Relaxed surfaces of CsNaHg2Se2S2Ba2F2 (C2/m)

Miller indices refer to the conventional cell with roughly a = 6.2 Å, b = 32.2 Å, c = 6.2 Å, beta = 90.3°. A slab's termination, or an adsorbate's site, needn't be the most stable one. Unless it was free, the lattice is the bulk crystal's, which may come from another functional.

A (010) slab (4 Ba, 2 Cs, 4 F, 4 Hg, 2 Na, 4 S and 4 Se atoms), relaxed in r2SCAN+rVV10 with the first 10 atoms held:
24
Lattice="6.1205 0 0 -0.1162 6.1202 0 0 0 30.6424" pbc="T T F"
S 4.598 1.495 13.475
S 1.406 4.626 13.475
Ba 1.523 1.54 14.88
Ba 4.482 4.58 14.88
F 3.06 0 16.346
F -0.058 3.06 16.336
F 0 0 16.4
F 3.002 3.06 16.41
Ba 4.583 1.54 17.867
Ba 1.421 4.58 17.867
Cs 4.562 1.528 8.478
Cs 1.442 4.592 8.478
Se 1.542 1.574 10.169
Se 4.462 4.546 10.169
Na 0 0 11.821
Hg 3.06 0 11.826
Hg -0.058 3.06 11.83
S 1.609 1.426 19.162
S 4.396 4.694 19.162
Hg 0 0 20.844
Hg 3.002 3.06 20.837
Na 3.06 0 21.32
Se 4.95 1.928 22.163
Se 1.054 4.192 22.163

A (150) slab (12 Ba, 6 Cs, 12 F, 12 Hg, 6 Na, 12 S and 12 Se atoms), relaxed in r2SCAN+rVV10 with the first 28 atoms held:
72
Lattice="6.1213 0 0 0.2904 22.4031 0 0 0 29.3623" pbc="T T F"
S 1.872 9.695 12.216
Hg 0.407 12.005 12.231
S 4.889 1.332 12.676
Se 4.989 19.363 12.694
Hg 0.523 21.425 12.66
F 3.351 4.442 13.538
Ba 1.86 6.59 13.482
Cs 5.055 15.689 13.544
F 0.29 4.489 13.582
Ba 1.801 2.318 13.677
Se 4.873 12.11 14.291
S 4.947 7.656 14.398
Na 0.348 9.91 14.461
Hg 3.409 9.913 14.465
Na 0.465 19.341 14.901
Hg 3.525 19.338 14.898
S 1.988 21.596 14.964
Se 2.061 17.141 15.071
Ba 4.843 4.53 15.685
F 0.232 2.36 15.78
F 3.293 2.407 15.824
Cs 1.88 13.562 15.819
Ba 4.784 0.259 15.88
S 1.755 5.516 16.687
Hg 0.29 7.826 16.702
Se 1.945 9.889 16.668
Hg 0.407 17.247 17.131
S 5.063 19.556 17.146
Se 4.23 0.877 8.023
Hg 4.519 3.306 8.039
S 4.938 5.566 8.281
Na 0.913 1.263 8.903
F 3.392 8.553 9.126
Ba 1.926 6.327 9.19
F 0.611 8.636 9.179
Cs 4.957 19.954 9.183
Ba 2.104 10.594 9.309
Na 0.669 14.495 9.365
Se 4.706 16.275 9.628
S 5.231 11.811 9.803
Hg 3.999 13.929 10.369
S 1.956 3.266 10.496
Se 1.94 21.35 10.46
Hg 3.399 1.001 10.668
Ba 5.019 8.525 11.085
F 0.41 6.469 11.322
Ba 4.947 4.342 11.441
F 3.401 6.529 11.367
Cs 1.924 17.806 11.411
Se 1.892 14.118 11.901
Se 5.042 15.133 17.461
Ba 1.697 2.506 17.921
F 3.243 0.32 17.995
F 0.113 0.38 18.04
Cs 5.01 11.446 17.951
Ba 1.916 20.727 18.277
Hg 3.245 5.848 18.694
S 4.688 3.583 18.866
Se 4.994 7.901 18.902
Hg 2.935 15.322 18.993
S 1.703 17.44 19.559
Se 2.228 12.976 19.734
Na 6.265 14.757 19.997
Ba 4.83 18.657 20.053
Ba 4.718 0.521 20.173
Cs 1.977 9.298 20.179
F 6.324 20.615 20.183
F 3.543 20.699 20.236
Na 5.731 5.586 20.459
S 1.706 1.283 21.081
Hg 2.125 3.542 21.323
Se 2.414 5.971 21.339

A (171) slab (16 Ba, 8 Cs, 16 F, 16 Hg, 8 Na, 16 S and 16 Se atoms), relaxed in r2SCAN+rVV10 with the first 48 atoms held:
96
Lattice="8.738 0 0 -2.1866 22.2031 0 0 0 27.5524" pbc="T T F"
Hg -0.002 18.108 11.35
F -0.001 11.846 11.424
F 4.368 11.853 11.431
Hg 4.367 18.11 11.352
Na 4.368 5.547 11.466
S 0.05 15.411 11.784
S 4.316 15.41 11.785
Se -0.001 3.091 11.938
Ba -0.009 9.261 11.993
Ba 4.376 9.291 11.96
Se 4.369 2.907 12.138
Cs 2.145 0 12.196
Cs 6.593 0 12.196
Se 2.182 19.296 12.254
Ba 2.175 12.912 12.432
Ba 6.561 12.942 12.399
Se 6.552 19.112 12.455
S 2.235 6.793 12.607
S 6.502 6.792 12.608
Na 2.183 16.656 12.927
Hg 2.184 4.093 13.041
Hg 6.553 4.095 13.043
F 2.184 10.35 12.961
F 6.553 10.358 12.968
Hg -0.001 15.213 14.512
Hg 4.368 15.211 14.51
Na 0 2.65 14.626
F 4.368 8.949 14.584
F -0.001 8.956 14.591
S -0.052 12.513 14.945
S 4.419 12.514 14.944
Se 4.369 0.194 15.098
Ba 0.008 6.395 15.12
Ba 4.36 6.364 15.153
Se 0.001 0.01 15.298
Se 6.552 16.399 15.414
Cs 0.038 19.306 15.356
Cs 4.328 19.306 15.356
Ba 2.192 10.045 15.559
Ba 6.545 10.015 15.592
Se 2.184 16.215 15.615
S 2.133 3.895 15.768
S 6.605 3.896 15.767
F 2.184 7.461 16.128
F 6.553 7.453 16.121
Na 6.553 13.759 16.087
Hg 2.185 1.198 16.202
Hg 6.554 1.196 16.2
Na -0.001 8.602 7.974
F 4.398 14.529 8.277
F -0.02 14.644 8.333
Se 4.281 0.075 8.691
Se 4.35 6.035 8.73
S 0.014 17.989 8.663
Hg 0.978 20.13 8.657
Hg 4.347 20.952 8.653
Se -0.016 5.98 8.787
S 4.361 18.294 8.764
Ba 4.366 11.973 8.926
Se 8.697 0.044 9.006
Cs 2.102 3.082 9.023
Cs 6.563 3.059 9.037
Ba 0.003 12.16 8.981
Ba 2.253 15.764 9.193
Ba 6.493 15.758 9.302
S 2.078 9.756 9.42
S 6.653 9.759 9.417
Na 6.703 19.547 9.54
Hg 2.177 7.122 9.735
Hg 6.529 7.127 9.712
F 2.222 13.192 9.738
F 6.518 13.197 9.753
F -0.038 6.114 17.815
F 4.403 6.11 17.8
Hg 0.006 12.184 17.818
Hg 4.392 12.179 17.841
Na 2.031 21.962 18.012
S 4.268 9.547 18.135
S 0.105 9.55 18.132
Ba 4.428 3.548 18.25
Ba -0.069 3.542 18.359
Cs 0.081 16.225 18.529
Cs 4.358 16.247 18.516
Se 2.224 19.262 18.546
Ba 2.18 7.146 18.572
Ba 6.555 7.333 18.626
S 6.56 1.012 18.788
Se 2.199 13.326 18.766
Se 6.571 13.271 18.822
S 2.17 1.317 18.89
Se 6.64 19.231 18.862
Hg 4.387 20.558 18.9
Hg -0.982 21.379 18.895
F 2.203 4.662 19.22
F 6.523 4.777 19.275
Na 2.184 10.704 19.579

A (041) slab (12 Ba, 6 Cs, 12 F, 12 Hg, 6 Na, 12 S and 12 Se atoms), relaxed in r2SCAN+rVV10 with the first 24 atoms held:
72
Lattice="6.1205 0 0 2.8279 20.4373 0 0 0 30.3181" pbc="T T F"
S 4.699 4.313 13.091
Na 3.176 6.562 13.276
Hg 6.237 6.568 13.271
Ba 4.583 19.386 13.251
Se 7.585 13.816 13.46
F 0.174 1.025 13.595
F 3.234 1.084 13.551
Se 4.772 8.731 13.686
Ba 1.654 3.161 13.896
Na 3.06 15.985 13.871
Hg 6.121 15.979 13.875
S 7.659 18.234 14.055
Cs 4.592 12.206 14.82
S 1.654 6.103 15.485
Ba 4.714 0.769 15.685
Hg 3.118 8.398 15.724
F 3.176 2.866 16.04
F 6.237 2.909 16.008
Se 1.464 10.447 15.98
Se 4.656 15.766 16.067
Hg 3.002 17.814 16.324
Ba 4.699 5.006 16.363
S 4.466 20.109 16.563
Cs 7.649 14.006 17.227
Na 4.087 11.036 7.839
Na 3.219 2.87 7.917
Se 7.305 10.235 8.083
S 5.091 0.986 8.321
Se 4.634 5.201 8.486
Hg 7.399 12.57 8.774
Ba 4.799 15.658 8.823
F 3.32 17.732 8.842
F 6.101 17.819 8.756
Hg 6.152 3.256 9.025
Ba 4.623 19.896 9.006
S 7.866 14.866 9.08
Cs 4.683 8.349 9.991
Se 4.714 12.321 10.299
S 1.898 2.521 10.51
Hg 3.32 4.779 10.742
Ba 7.715 17.636 10.728
Se 1.543 6.74 11.068
F 3.128 19.726 11.133
F 6.119 19.691 11.142
Hg 3.036 13.834 11.438
Ba 4.81 1.31 11.499
S 4.639 16.474 11.773
Cs 1.544 10.347 12.132
Hg 5.785 10.137 17.768
S 4.462 7.922 17.972
Ba 1.625 2.621 18.104
Na 2.762 10.327 18.409
F 3.142 4.716 18.458
F 6.136 4.657 18.493
Se 7.651 17.443 18.477
Hg 6.128 19.568 18.544
S 4.577 1.374 18.913
Ba 1.527 6.715 18.956
Se 4.75 12.08 19.024
Na 3.032 19.737 19.025
Cs 4.687 15.543 19.687
Ba 4.606 4.354 20.611
S 1.49 9.584 20.691
F 3.203 6.537 20.882
F 5.966 6.55 20.864
Hg 7.556 11.971 20.87
Ba 4.578 8.634 21.052
Se 4.862 19.1 21.105
Se 7.738 14.364 21.171
Hg 1.844 1.089 21.403
S 1.585 3.378 21.41
Cs 7.879 17.581 22.18
